Relaxed structures from a DFT study of these cases:
- the reaction Hf(NMe2)4 → Hf(NMe2)3* + NMe2* (Hf(NMe2)4 = tetrakis(dimethylamido)hafnium) on amorphous WO3 with 4.1 OH per nm² (a model of tungsten's native oxide)
- the reaction O-H* + Hf(NMe2)4 → O-Hf(NMe2)3* + HNMe2 (with further changes of bonds; Hf(NMe2)4 = tetrakis(dimethylamido)hafnium) on amorphous WO3 with 4.1 OH per nm² (a model of tungsten's native oxide)
- tetrakis(dimethylamido)hafnium adsorbed on amorphous WO3 with 4.1 OH per nm² (a model of tungsten's native oxide)
- the reaction Hf(NMe2)4 → HfC8H24N4(H2)* (in which the surface's O-H bond parts, with what it took from the surface in brackets; Hf(NMe2)4 = tetrakis(dimethylamido)hafnium) on amorphous WO3 with 4.1 OH per nm² (a model of tungsten's native oxide)

They can include metastable forms and reference structures, such as a clean host or a free molecule. Learned potentials proposed many of the starting structures, and made any amorphous part.

A slab (C6H23HfN3O75W24), relaxed in r2SCAN+rVV10 with the first 41 atoms held:
132
Lattice="13 0 0 -6.5 11.2583 0 0 0 32.5" pbc="T T F"
O 9.265 6.312 6
O 4.03 7.802 6.834
O 5.083 1.396 6.901
O 6.802 7.093 6.996
W 8.525 6.497 7.505
O 9.619 2.319 7.848
W 5.19 7.299 7.954
O -4.59 11.031 8.09
O 8.461 4.839 8.161
O -3.351 7.589 8.39
W 5.209 1.922 8.495
O -0.436 8.037 8.541
O 4.078 3.421 8.591
O 6.772 2.964 8.651
O 0 2.267 8.779
O 4.562 5.848 8.786
O 1.914 5.646 9.039
W 8.707 3.062 9.056
O 5.324 8.605 9.173
O 6.236 0.538 9.312
O -2.498 9.727 9.434
O 3.776 1.086 9.534
O 7.17 6.813 9.628
W -1.751 8.041 9.59
W 3.143 4.679 9.686
W -3.952 10.958 9.659
O -5.116 9.355 10.006
O -2.032 6.262 10.066
O 8.383 1.628 10.191
O 9.856 3.882 10.182
O 2.038 3.284 10.321
W 0.402 2.379 10.408
O 1.269 0.734 10.642
W 6.707 8.163 10.662
O -0.513 4.042 10.75
W 7.045 0.512 11.014
O 11.819 1.503 11.228
O 2.555 7.682 11.188
O 1.342 10.29 11.179
O 3.686 5.254 11.291
O -0.996 8.367 11.286
O 5.7 9.858 11.317
W -1.931 4.935 11.451
O 5.279 7.323 11.646
O 5.387 0.139 11.754
O -3.494 10.39 11.786
O 9.249 5.733 12.034
O 7.789 7.901 12.182
W 5.133 11.241 12.239
W 3.56 7.021 12.378
O 7.211 1.702 12.48
O -1.002 6.106 12.459
O 3.254 1.695 12.556
O 3.477 10.948 12.733
O 10.641 3.728 12.764
W 3.881 0.168 12.94
O 0.562 2.845 12.905
W -0.711 8.168 13.159
O 0.983 8.768 13.288
O 2.295 5.992 13.384
W 8.736 6.806 13.366
O -2.683 7.628 13.499
O 3.545 8.452 13.578
O -1.404 9.662 13.712
O 6.13 11.192 13.691
O 4.607 5.884 14.042
O 7.216 5.938 14.032
O 5.3 0.94 14.217
W 6.785 1.947 14.298
O 8.634 2.837 14.29
O 6.065 3.523 14.332
O 7.945 0.036 14.397
W 2.409 9.803 14.414
O -3.744 10.969 14.515
W 0.733 3.248 14.596
O 2.6 3.44 14.564
O 9.615 5.397 14.638
O 10.969 1.754 14.651
W 10.15 3.688 14.676
H -0.582 6.193 14.693
O -0.931 4.128 14.819
O -0.37 7.137 14.824
O 8.202 8.248 14.828
W 2.967 5.301 15.061
W 5.982 5.562 15.425
O 3.938 10.461 15.361
O 0.419 1.77 15.568
W -4.674 9.844 15.599
W 11.762 0.5 15.679
O 1.153 4.899 15.692
O 1.68 9.008 15.788
O 2.654 6.767 16.004
O 4.377 4.726 16.149
O 6.688 10.474 16.143
O 7.088 1.87 16.193
O 5.985 7.055 16.231
H -0.105 10.396 16.156
O 10.102 3.456 16.539
H -1.007 5.284 16.543
H -2.448 7.235 16.463
H 7.538 1.117 16.59
H 7.224 3.649 16.603
O 7.103 4.62 16.582
Hf 0.773 7.344 16.888
H 10.464 2.676 17.006
O -3.749 9.624 17.01
O 11.295 1.058 17.233
C -0.414 10.294 17.193
H -3.16 5.809 17.265
N -1.039 5.923 17.34
C -2.377 6.568 17.319
H -1.464 10.602 17.256
N -0.248 8.938 17.677
H 0.159 11 17.818
H 2.137 4.947 18.053
H -2.509 7.152 18.224
H -0.038 4.414 18.423
C -0.91 5.057 18.532
H -1.802 4.436 18.645
N 1.73 6.94 18.632
C 2.411 5.671 18.823
H 3.501 5.795 18.782
C -0.855 8.853 18.997
H -1.928 9.076 18.952
H -0.782 5.672 19.421
H -0.714 7.867 19.443
H 1.706 8.859 19.484
C 2.099 7.865 19.685
H -0.403 9.586 19.681
H 2.157 5.228 19.797
H 3.192 7.942 19.76
H 1.728 7.533 20.666

A slab (C8H30HfN4O75W24), relaxed in r2SCAN+rVV10 with the first 41 atoms held:
142
Lattice="13 0 0 -6.5 11.2583 0 0 0 32.5" pbc="T T F"
O 9.265 6.312 6
O 4.03 7.802 6.834
O 5.082 1.396 6.901
O 6.802 7.093 6.996
W 8.525 6.497 7.505
O 9.619 2.319 7.848
W 5.19 7.299 7.954
O -4.59 11.031 8.09
O 8.461 4.839 8.161
O -3.351 7.589 8.39
W 5.209 1.922 8.495
O -0.436 8.037 8.542
O 4.078 3.421 8.591
O 6.772 2.964 8.651
O 0 2.267 8.779
O 4.562 5.848 8.786
O 1.914 5.646 9.039
W 8.707 3.062 9.056
O 5.324 8.605 9.173
O 6.236 0.538 9.312
O -2.498 9.728 9.434
O 3.776 1.086 9.534
O 7.17 6.813 9.628
W -1.751 8.041 9.59
W 3.144 4.679 9.686
W -3.952 10.958 9.659
O -5.116 9.355 10.006
O -2.032 6.262 10.066
O 8.383 1.628 10.191
O 9.856 3.882 10.182
O 2.038 3.284 10.321
W 0.402 2.379 10.408
O 1.269 0.734 10.642
W 6.707 8.163 10.662
O -0.513 4.042 10.75
W 7.045 0.512 11.014
O 11.819 1.503 11.228
O 2.555 7.682 11.188
O 1.342 10.29 11.179
O 3.686 5.254 11.292
O -0.996 8.367 11.286
O 5.686 9.821 11.323
W -1.947 4.958 11.467
O 5.28 7.277 11.64
O -3.47 10.362 11.735
O 5.395 0.201 11.77
O 9.325 5.77 12.088
O 7.758 7.848 12.176
W 5.131 11.236 12.213
O -0.946 6.105 12.426
W 3.592 7.036 12.354
O 7.288 1.689 12.521
O 3.478 10.962 12.716
O 3.185 1.576 12.794
O 10.661 3.734 12.808
O 0.675 2.872 12.852
W 3.856 0.026 13.006
W -0.659 8.14 13.159
W 8.781 6.906 13.439
O -2.618 7.696 13.399
O 1.071 8.659 13.36
O 2.461 5.987 13.507
O 3.63 8.441 13.574
O -1.27 9.696 13.654
O 6.136 11.248 13.654
O 7.316 5.84 14.105
O 5.342 0.908 14.242
O 4.748 5.844 14.186
W 6.829 1.862 14.314
O 7.976 0.005 14.43
O 8.647 2.924 14.379
O 6.1 3.459 14.436
W 2.443 9.767 14.423
W 0.76 3.284 14.532
O -3.677 10.645 14.488
O 10.972 1.785 14.689
W 10.183 3.744 14.701
O 9.745 5.496 14.693
O -4.708 8.238 14.731
O 2.655 3.507 14.75
O -0.856 4.097 14.794
O -0.516 7.144 14.821
H -1.302 6.595 14.974
W 3.165 5.295 15.151
O 4.025 10.468 15.308
H 0.561 5.821 15.425
O 0.478 1.798 15.474
W 6.192 5.378 15.494
W 11.82 0.51 15.623
O 1.171 5.059 15.564
O 1.88 9.008 15.862
W -4.55 9.733 15.926
H 2.975 1.277 15.975
O 6.819 10.506 16.073
O 7.155 1.737 16.234
O 2.933 6.741 16.245
H 2.347 7.546 16.207
O 4.506 4.657 16.255
O 6.308 6.802 16.492
H 4.583 0.952 16.65
H 7.769 1.07 16.557
H 7.333 3.361 16.6
O 10.235 3.509 16.563
O 7.246 4.349 16.605
C 3.507 0.875 16.832
H 10.669 2.771 17.031
H 4.551 8.698 17.039
N -3.377 10.752 17.112
O 11.438 1.018 17.221
O -4.589 8.483 17.217
H 3.261 1.486 17.708
H -1.524 10.047 17.823
C 4.249 8.808 18.08
H 3.232 8.404 18.174
C -2.55 10.206 18.179
H 4.194 9.884 18.313
H -2.962 9.269 18.544
H 8.955 4.396 18.557
H 9.486 6.072 18.62
Hf 7.083 7.586 18.559
N 5.168 8.121 18.956
H -2.504 10.923 19.004
C 8.879 5.319 19.14
H 6.633 3.848 19.34
N 7.504 5.763 19.267
H 6.939 10.381 19.256
C 6.655 4.788 19.909
H 5.631 5.16 19.978
H 9.341 5.148 20.124
N 7.895 8.694 20.088
C -5.434 10.104 20.112
H -4.536 10.739 20.081
C 4.71 8.153 20.331
H 3.754 7.62 20.439
H 4.553 9.184 20.684
H 7.007 4.552 20.924
H 5.435 7.681 20.998
H -5.987 10.373 21.024
H -4.068 7.257 21.197
C -4.276 8.327 21.207
H -3.314 8.865 21.2
H -4.762 8.57 22.166

A slab (C8H30HfN4O75W24), relaxed in r2SCAN+rVV10 with the first 41 atoms held:
142
Lattice="13 0 0 -6.5 11.2583 0 0 0 32.5" pbc="T T F"
O 9.265 6.312 6
O 4.03 7.802 6.834
O 5.083 1.396 6.901
O 6.802 7.093 6.996
W 8.525 6.497 7.505
O 9.619 2.319 7.848
W 5.19 7.299 7.954
O -4.59 11.031 8.09
O 8.461 4.839 8.161
O -3.351 7.589 8.39
W 5.209 1.922 8.495
O -0.436 8.037 8.541
O 4.078 3.421 8.591
O 6.772 2.964 8.651
O 0 2.267 8.779
O 4.562 5.848 8.786
O 1.914 5.646 9.039
W 8.707 3.062 9.056
O 5.324 8.605 9.173
O 6.236 0.538 9.312
O -2.498 9.727 9.434
O 3.776 1.086 9.534
O 7.17 6.813 9.628
W -1.751 8.041 9.59
W 3.143 4.679 9.686
W -3.952 10.958 9.659
O -5.116 9.355 10.006
O -2.032 6.262 10.066
O 8.383 1.628 10.191
O 9.856 3.882 10.182
O 2.038 3.284 10.321
W 0.402 2.379 10.408
O 1.269 0.734 10.642
W 6.707 8.163 10.662
O -0.513 4.042 10.75
W 7.045 0.512 11.014
O 11.819 1.503 11.228
O 2.555 7.682 11.188
O 1.342 10.29 11.179
O 3.686 5.254 11.291
O -0.996 8.367 11.286
O 5.694 9.827 11.339
W -1.932 4.948 11.423
O 5.279 7.286 11.638
O 5.335 0.189 11.71
O -3.522 10.389 11.77
O 9.252 5.712 12.035
O 7.748 7.859 12.199
W 5.114 11.237 12.222
O -1.009 6.101 12.438
W 3.585 7.034 12.358
O 7.267 1.586 12.516
O 3.189 1.7 12.615
O 3.469 10.968 12.714
O 10.647 3.726 12.784
W 3.874 0.173 12.917
O 0.578 2.904 12.937
W -0.736 8.145 13.178
W 8.731 6.782 13.372
O -2.721 7.667 13.43
O 0.998 8.617 13.386
O 2.399 5.984 13.464
O 3.593 8.439 13.572
O -1.383 9.683 13.64
O 6.08 11.243 13.704
O 7.253 5.83 14.052
O 4.66 5.856 14.143
O 5.224 0.887 14.248
O 8.589 2.895 14.298
O 6.018 3.485 14.301
W 6.726 1.875 14.386
O 1.4 11.177 14.411
W 2.37 9.721 14.454
O -3.763 10.878 14.485
W 0.688 3.259 14.625
W 10.137 3.667 14.617
O 9.687 5.429 14.64
O 10.891 1.753 14.734
O 2.569 3.485 14.823
O -0.606 7.142 14.843
O 8.195 8.163 14.851
O -0.969 4.009 14.961
W 3.09 5.306 15.113
H -1.426 6.669 15.052
H 0.45 5.872 15.282
O 1.076 5.116 15.438
O 3.963 10.451 15.36
O 0.413 1.731 15.513
W 6.109 5.37 15.474
W -4.666 9.781 15.597
W 11.763 0.463 15.651
O 1.821 8.957 15.896
O 7.1 1.802 16.114
O 6.69 10.438 16.108
O 4.445 4.642 16.203
H 2.32 7.534 16.223
O 2.888 6.708 16.264
O 6.206 6.813 16.367
H 7.11 3.302 16.486
O 9.933 3.516 16.615
O 7.188 4.313 16.586
H 9.052 3.887 16.837
O -3.74 9.595 17.009
O 11.392 1.035 17.263
H 8.472 1.49 17.408
H 1.647 3.314 17.744
H 0.653 5.45 17.779
H 9.708 5.672 17.843
H -1.099 5.621 17.944
H 3.111 10.734 17.971
N -0.376 3.67 18.277
C -0.222 5.11 18.344
H 1.372 10.691 18.299
N 8.751 1.364 18.385
H 0.783 1.92 18.42
C 0.892 3.004 18.486
Hf 10.786 2.73 18.588
C 2.319 11.161 18.582
H 6.692 1.357 18.915
H 7.48 2.953 18.949
C 9.356 5.563 18.87
H 8.263 5.682 18.86
C 7.613 1.894 19.163
N 9.749 4.287 19.444
H -0.087 5.453 19.383
H -3.23 6.401 19.448
H 1.32 3.246 19.472
H 4.888 10.906 19.47
H 2.523 10.947 19.63
N 11.446 1.622 20.185
H 7.82 1.776 20.227
C 11.714 0.211 20.343
H 12.791 0.028 20.474
C 9.271 4.216 20.814
H 8.181 4.36 20.865
H -1.073 3.454 21.118
H 4.711 11.052 21.229
C -0.978 2.377 21.284
H 9.5 3.25 21.265
H 0.091 2.15 21.401
H 9.728 5 21.437
H 11.532 2.142 22.241

A slab (C8H30HfN4O75W24), relaxed in r2SCAN+rVV10 with the first 41 atoms held:
142
Lattice="13 0 0 -6.5 11.2583 0 0 0 32.5" pbc="T T F"
O 9.265 6.312 6
O 4.03 7.802 6.834
O 5.082 1.396 6.901
O 6.802 7.093 6.996
W 8.525 6.497 7.505
O 9.619 2.319 7.848
W 5.19 7.299 7.954
O -4.59 11.031 8.09
O 8.461 4.839 8.161
O -3.351 7.589 8.39
W 5.209 1.922 8.495
O -0.436 8.037 8.541
O 4.078 3.421 8.591
O 6.772 2.964 8.651
O 0 2.267 8.779
O 4.562 5.848 8.786
O 1.914 5.646 9.039
W 8.707 3.062 9.056
O 5.324 8.605 9.173
O 6.236 0.538 9.312
O -2.498 9.728 9.434
O 3.776 1.086 9.534
O 7.17 6.813 9.628
W -1.751 8.041 9.59
W 3.144 4.679 9.686
W -3.952 10.958 9.659
O -5.116 9.355 10.006
O -2.032 6.262 10.066
O 8.383 1.628 10.191
O 9.856 3.882 10.182
O 2.038 3.284 10.321
W 0.402 2.379 10.408
O 1.269 0.734 10.642
W 6.707 8.163 10.662
O -0.513 4.042 10.75
W 7.045 0.512 11.014
O 11.819 1.503 11.228
O 2.555 7.682 11.188
O 1.342 10.29 11.179
O 3.686 5.254 11.291
O -0.996 8.367 11.286
O 5.674 9.841 11.318
W -1.939 4.925 11.441
O 5.281 7.295 11.645
O 5.346 0.171 11.712
O -3.515 10.415 11.782
O 9.238 5.727 12.026
O 7.751 7.898 12.2
W 5.106 11.235 12.225
O -1.008 6.103 12.421
W 3.572 7.024 12.367
O 7.273 1.595 12.504
O 3.238 1.731 12.596
O 0.68 2.837 12.845
O 10.637 3.727 12.764
O 3.464 10.933 12.775
W 3.892 0.199 12.922
W -0.737 8.154 13.155
W 8.731 6.804 13.353
O -2.71 7.691 13.387
O 2.362 6.038 13.483
O 1 8.627 13.456
O 3.596 8.456 13.56
O -1.369 9.686 13.664
O 6.121 11.224 13.658
O 7.257 5.854 14.007
O 5.247 0.912 14.25
O 4.614 5.936 14.169
O 8.592 2.962 14.258
O 6.004 3.535 14.271
W 6.736 1.937 14.373
W 2.416 9.761 14.416
O 1.407 11.182 14.384
W 0.735 3.248 14.529
O -3.748 10.927 14.493
O 10.908 1.754 14.665
W 10.124 3.712 14.671
O 9.724 5.482 14.65
O 2.591 3.521 14.835
O -0.918 4.014 14.771
O -0.639 7.061 14.773
O 8.23 8.2 14.844
H -1.445 6.523 14.864
H 0.412 5.805 15.108
W 3.058 5.374 15.174
O 3.998 10.459 15.336
O 1.035 5.089 15.397
W 6.099 5.408 15.445
O 0.417 1.769 15.499
W 11.772 0.517 15.644
W -4.652 9.817 15.59
O 1.94 9.077 15.978
O 7.148 1.849 16.077
O 6.711 10.475 16.093
O 4.46 4.674 16.204
O 6.215 6.892 16.272
O 2.722 6.623 16.402
H 7.244 3.413 16.516
O 10.12 3.489 16.529
H 0.39 7.196 16.48
O 7.179 4.413 16.565
H -0.794 9.098 16.664
H 10.476 2.718 17.008
H -1.869 7.728 16.959
O -3.733 9.64 17.015
O 11.313 1.015 17.234
H 0.685 10.803 17.172
C -1.011 8.28 17.348
H -0.964 5.593 17.451
N 0.173 7.393 17.455
H 3.001 10.937 17.535
Hf 2.397 8.209 17.913
H 0.682 5.449 18.102
C -0.196 6.092 18.051
H 6.32 8.333 18.065
H 5.248 9.727 18.135
C 1.067 10.971 18.174
H -1.296 8.694 18.311
N 2.467 10.485 18.28
H 7.52 0.785 18.367
H 5.462 6.1 18.353
N 4.307 7.866 18.445
C 5.446 8.749 18.575
H 3.77 5.852 18.796
C 4.626 6.526 18.912
H 0.462 10.443 18.912
H -0.583 6.243 19.055
H 9.567 0.781 19.583
H 5.715 8.896 19.635
C 3.036 10.948 19.564
H -0.31 8.228 19.738
H 4.041 10.56 19.697
N 1.793 8.037 19.902
H 4.902 6.53 19.976
H 2.401 10.585 20.369
C 0.467 8.128 20.485
H 3.748 8.095 20.715
C 2.72 7.946 21.027
H 0.233 7.247 21.101
H 0.394 8.999 21.155
H 2.643 6.97 21.528
H 2.481 8.705 21.786
